Relaxed crystal structures

LaTh2 (I4/mmm), relaxed in r2SCAN:
{"group": "I4/mmm", "cell": {"a": 3.591, "c": 15.45}, "sites": [["Th", "4e", 0, 0, 0.3298], ["La", "2a", 0, 0, 0]]}

LaTh2 (P-3m1), relaxed in r2SCAN:
{"group": "P-3m1", "cell": {"a": 3.593, "c": 8.881}, "sites": [["Th", "2d", "1/3", "2/3", 0.3388], ["La", "1a", 0, 0, 0]]}

Th2Sc (I4/mmm), relaxed in PBEsol:
{"group": "I4/mmm", "cell": {"a": 3.439, "c": 14.393}, "sites": [["Th", "4e", 0, 0, 0.3362], ["Sc", "2a", 0, 0, 0]]}

AcTh2 (P-3m1), relaxed in r2SCAN:
{"group": "P-3m1", "cell": {"a": 3.684, "c": 9.122}, "sites": [["Th", "2d", "1/3", "2/3", 0.3449], ["Ac", "1a", 0, 0, 0]]}

LaTh2 (Immm), relaxed in r2SCAN:
{"group": "Immm", "cell": {"a": 3.586, "b": 10.824, "c": 5.11}, "sites": [["Th", "4g", 0, 0.3301, 0], ["La", "2a", 0, 0, 0]]}

LaTh2 (P4/nmm), relaxed in PBEsol:
{"group": "P4/nmm", "origin": 2, "cell": {"a": 3.517, "c": 15.216}, "sites": [["La", "2c", 0.25, 0.25, 0.0961], ["Th", "2c", 0.25, 0.25, 0.7409], ["Th", "2c", 0.25, 0.25, 0.4188]]}

LaTh2 (P-3m1), relaxed in r2SCAN:
{"group": "P-3m1", "cell": {"a": 3.595, "c": 17.946}, "sites": [["La", "2d", "1/3", "2/3", 0.095], ["Th", "2c", 0, 0, 0.2582], ["Th", "2d", "1/3", "2/3", 0.5812]]}

LaTh2 (R-3m), relaxed in r2SCAN:
{"group": "R-3m", "cell": {"a": 3.608, "c": 53.61}, "sites": [["La", "6c", 0, 0, 0.3017], ["Th", "6c", 0, 0, 0.4194], ["Th", "6c", 0, 0, 0.1396]]}

LaTh2 (P4/nmm), relaxed in r2SCAN:
{"group": "P4/nmm", "origin": 2, "cell": {"a": 3.583, "c": 15.658}, "sites": [["La", "2c", 0.25, 0.25, 0.0983], ["Th", "2c", 0.25, 0.25, 0.7391], ["Th", "2c", 0.25, 0.25, 0.4192]]}
